Relaxed structures: Al4Ti3C6

One point defect at a time was put into Al4Ti3C6: C vacancy (next to 3 Al and 3 Ti); Ti vacancy (site 1 of 2); Al-on-Ti antisite (site 1 of 2). The perfect cell has 52 atoms. Its lattice was held, and the atoms relaxed.

Al4Ti3C6 (R-3m), relaxed in r2SCAN+rVV10:
{"group": "R-3m", "cell": {"a": 3.21, "c": 47.014}, "sites": [["Al", "6c", 0, 0, 0.1468], ["Al", "6c", 0, 0, 0.2351], ["C", "6c", 0, 0, 0.0788], ["C", "6c", 0, 0, 0.1939], ["C", "6c", 0, 0, 0.3073], ["Ti", "3a", 0, 0, 0], ["Ti", "6c", 0, 0, 0.385]]}

A neutral C vacancy (next to 3 Al and 3 Ti) in Al4Ti3C6 (R-3m), 52-atom cell, relaxed in r2SCAN:
{"group": "R3m", "cell": {"a": 6.427, "c": 47.08}, "sites": [["Al", "3a", 0, 0, 0.147], ["Al", "3a", 0, 0, 0.2352], ["Al", "3a", 0, 0, 0.7654], ["Al", "3a", 0, 0, 0.8536], ["Al", "9b", 0.0002, 0.5001, 0.2353], ["Al", "9b", 0.0004, 0.5002, 0.8539], ["Al", "9b", 0.1671, 0.3342, 0.4809], ["Al", "9b", 0.1757, 0.3514, 0.0985], ["C", "3a", 0, 0, 0.1938], ["C", "3a", 0, 0, 0.3074], ["C", "3a", 0, 0, 0.6932], ["C", "3a", 0, 0, 0.8063], ["C", "3a", 0, 0, 0.921], ["C", "9b", 0.0001, 0.5, 0.1939], ["C", "9b", 0.0005, 0.5003, 0.9208], ["C", "9b", 0.0017, 0.5008, 0.3072], ["C", "9b", 0.0025, 0.5013, 0.6932], ["C", "9b", 0.1669, 0.3337, 0.1391], ["C", "9b", 0.1685, 0.337, 0.4121], ["Ti", "3a", 0, 0, 0.0008], ["Ti", "3a", 0, 0, 0.3836], ["Ti", "3a", 0, 0, 0.6151], ["Ti", "9b", 0.001, 0.5005, 0.615], ["Ti", "9b", 0.0021, 0.501, 0.9993], ["Ti", "9b", 0.017, 0.5085, 0.3839]]}

A neutral C vacancy (next to 3 Al and 3 Ti) in Al4Ti3C6 (R-3m), 52-atom cell, relaxed in PBEsol:
{"group": "R3m", "cell": {"a": 6.41, "c": 46.81}, "sites": [["Al", "3a", 0, 0, 0.147], ["Al", "3a", 0, 0, 0.2358], ["Al", "3a", 0, 0, 0.7648], ["Al", "3a", 0, 0, 0.8537], ["Al", "9b", 0.0002, 0.5001, 0.8541], ["Al", "9b", 0.1668, 0.3335, 0.5692], ["Al", "9b", 0.1669, 0.3338, 0.4806], ["Al", "9b", 0.1744, 0.3488, 0.0978], ["C", "3a", 0, 0, 0.194], ["C", "3a", 0, 0, 0.3075], ["C", "3a", 0, 0, 0.6927], ["C", "3a", 0, 0, 0.8061], ["C", "3a", 0, 0, 0.9216], ["C", "9b", 0.0004, 0.5002, 0.9214], ["C", "9b", 0.0014, 0.5007, 0.3074], ["C", "9b", 0.0024, 0.5012, 0.6929], ["C", "9b", 0.1667, 0.3333, 0.5275], ["C", "9b", 0.1667, 0.3334, 0.1389], ["C", "9b", 0.1686, 0.3372, 0.4114], ["Ti", "3a", 0, 0, 0.0008], ["Ti", "3a", 0, 0, 0.3833], ["Ti", "3a", 0, 0, 0.6155], ["Ti", "9b", 0.0008, 0.5004, 0.6155], ["Ti", "9b", 0.0019, 0.501, 0.9994], ["Ti", "9b", 0.0173, 0.5087, 0.3836]]}

A neutral C vacancy (next to 3 Al and 3 Ti) in Al4Ti3C6 (R-3m), 52-atom cell, relaxed in r2SCAN+rVV10:
{"group": "R3m", "cell": {"a": 6.419, "c": 47.014}, "sites": [["Al", "3a", 0, 0, 0.2654], ["Al", "3a", 0, 0, 0.3536], ["Al", "3a", 0, 0, 0.647], ["Al", "3a", 0, 0, 0.7352], ["Al", "9b", 0.0001, 0.5001, 0.7353], ["Al", "9b", 0.0004, 0.5002, 0.3539], ["Al", "9b", 0.1671, 0.3342, 0.9808], ["Al", "9b", 0.1753, 0.3506, 0.5985], ["C", "3a", 0, 0, 0.1931], ["C", "3a", 0, 0, 0.3063], ["C", "3a", 0, 0, 0.4211], ["C", "3a", 0, 0, 0.6938], ["C", "3a", 0, 0, 0.8074], ["C", "9b", 0.0001, 0.5, 0.6939], ["C", "9b", 0.0005, 0.5003, 0.4208], ["C", "9b", 0.0016, 0.5008, 0.8072], ["C", "9b", 0.0025, 0.5013, 0.1932], ["C", "9b", 0.1668, 0.3337, 0.6391], ["C", "9b", 0.1685, 0.337, 0.9121], ["Ti", "3a", 0, 0, 0.1151], ["Ti", "3a", 0, 0, 0.5008], ["Ti", "3a", 0, 0, 0.8836], ["Ti", "9b", 0.001, 0.5005, 0.1151], ["Ti", "9b", 0.002, 0.501, 0.4993], ["Ti", "9b", 0.0167, 0.5084, 0.8839]]}

A neutral Ti vacancy (site 1 of 2) in Al4Ti3C6 (R-3m), 52-atom cell, relaxed in r2SCAN:
{"group": "R-3m", "cell": {"a": 6.427, "c": 47.08}, "sites": [["Al", "6c", 0, 0, 0.1471], ["Al", "6c", 0, 0, 0.2359], ["Al", "18h", 0.0002, 0.5001, 0.1465], ["Al", "18h", 0.0015, 0.5007, 0.7645], ["C", "6c", 0, 0, 0.0778], ["C", "6c", 0, 0, 0.1943], ["C", "6c", 0, 0, 0.3081], ["C", "18h", 0.0001, 0.5001, 0.0789], ["C", "18h", 0.0007, 0.5003, 0.8059], ["C", "18h", 0.0136, 0.5068, 0.3063], ["Ti", "6c", 0, 0, 0.3857], ["Ti", "9e", 0, 0.5, 0], ["Ti", "18h", 0.0086, 0.5043, 0.6164]]}

A neutral Ti vacancy (site 1 of 2) in Al4Ti3C6 (R-3m), 52-atom cell, relaxed in PBEsol:
{"group": "R-3m", "cell": {"a": 6.41, "c": 46.81}, "sites": [["Al", "6c", 0, 0, 0.1469], ["Al", "6c", 0, 0, 0.2365], ["Al", "18h", 0.0002, 0.5001, 0.1463], ["Al", "18h", 0.0021, 0.5011, 0.7639], ["C", "6c", 0, 0, 0.0772], ["C", "6c", 0, 0, 0.1946], ["C", "6c", 0, 0, 0.3082], ["C", "18h", 0.0006, 0.5003, 0.0781], ["C", "18h", 0.0007, 0.5003, 0.8057], ["C", "18h", 0.0128, 0.5064, 0.3069], ["Ti", "6c", 0, 0, 0.3854], ["Ti", "9e", 0, 0.5, 0], ["Ti", "18h", 0.0077, 0.5039, 0.6169]]}

A neutral Ti vacancy (site 1 of 2) in Al4Ti3C6 (R-3m), 52-atom cell, relaxed in r2SCAN+rVV10:
{"group": "R-3m", "cell": {"a": 6.419, "c": 47.014}, "sites": [["Al", "6c", 0, 0, 0.1471], ["Al", "6c", 0, 0, 0.236], ["Al", "18h", 0.0002, 0.5001, 0.1465], ["Al", "18h", 0.0016, 0.5008, 0.7645], ["C", "6c", 0, 0, 0.0778], ["C", "6c", 0, 0, 0.1943], ["C", "6c", 0, 0, 0.3081], ["C", "18h", 0.0002, 0.5001, 0.0788], ["C", "18h", 0.0007, 0.5003, 0.8059], ["C", "18h", 0.0132, 0.5066, 0.3064], ["Ti", "6c", 0, 0, 0.3857], ["Ti", "9e", 0, 0.5, 0], ["Ti", "18h", 0.0085, 0.5042, 0.6165]]}

A neutral Al-on-Ti antisite (site 1 of 2) in Al4Ti3C6 (R-3m), 52-atom cell, relaxed in r2SCAN:
{"group": "R-3m", "cell": {"a": 6.427, "c": 47.08}, "sites": [["Al", "3a", 0, 0, 0], ["Al", "6c", 0, 0, 0.147], ["Al", "6c", 0, 0, 0.2352], ["Al", "18h", 0.0001, 0.5001, 0.1468], ["Al", "18h", 0.0004, 0.5002, 0.2353], ["C", "6c", 0, 0, 0.0785], ["C", "6c", 0, 0, 0.1939], ["C", "6c", 0, 0, 0.3075], ["C", "18h", 0.0002, 0.5001, 0.806], ["C", "18h", 0.0008, 0.5004, 0.9211], ["C", "18h", 0.0021, 0.5011, 0.3072], ["Ti", "6c", 0, 0, 0.3848], ["Ti", "9e", 0, 0.5, 0], ["Ti", "18h", 0.0017, 0.5008, 0.6152]]}

A neutral Al-on-Ti antisite (site 1 of 2) in Al4Ti3C6 (R-3m), 52-atom cell, relaxed in PBEsol:
{"group": "R-3m", "cell": {"a": 6.41, "c": 46.81}, "sites": [["Al", "3a", 0, 0, 0], ["Al", "6c", 0, 0, 0.1468], ["Al", "6c", 0, 0, 0.2358], ["Al", "18h", 0, 0.5, 0.2358], ["Al", "18h", 0.0002, 0.5001, 0.1466], ["C", "6c", 0, 0, 0.0779], ["C", "6c", 0, 0, 0.1941], ["C", "6c", 0, 0, 0.3077], ["C", "18h", 0.0003, 0.5001, 0.8058], ["C", "18h", 0.0007, 0.5004, 0.9218], ["C", "18h", 0.0026, 0.5013, 0.3074], ["Ti", "6c", 0, 0, 0.3845], ["Ti", "9e", 0, 0.5, 0], ["Ti", "18h", 0.0013, 0.5007, 0.6156]]}

A neutral Al-on-Ti antisite (site 1 of 2) in Al4Ti3C6 (R-3m), 52-atom cell, relaxed in r2SCAN+rVV10:
{"group": "R-3m", "cell": {"a": 6.419, "c": 47.014}, "sites": [["Al", "3a", 0, 0, 0], ["Al", "6c", 0, 0, 0.147], ["Al", "6c", 0, 0, 0.2352], ["Al", "18h", 0.0001, 0.5001, 0.1468], ["Al", "18h", 0.0004, 0.5002, 0.2353], ["C", "6c", 0, 0, 0.0785], ["C", "6c", 0, 0, 0.1939], ["C", "6c", 0, 0, 0.3076], ["C", "18h", 0.0002, 0.5001, 0.806], ["C", "18h", 0.0008, 0.5004, 0.9212], ["C", "18h", 0.0021, 0.501, 0.3072], ["Ti", "6c", 0, 0, 0.3848], ["Ti", "9e", 0, 0.5, 0], ["Ti", "18h", 0.0016, 0.5008, 0.6152]]}
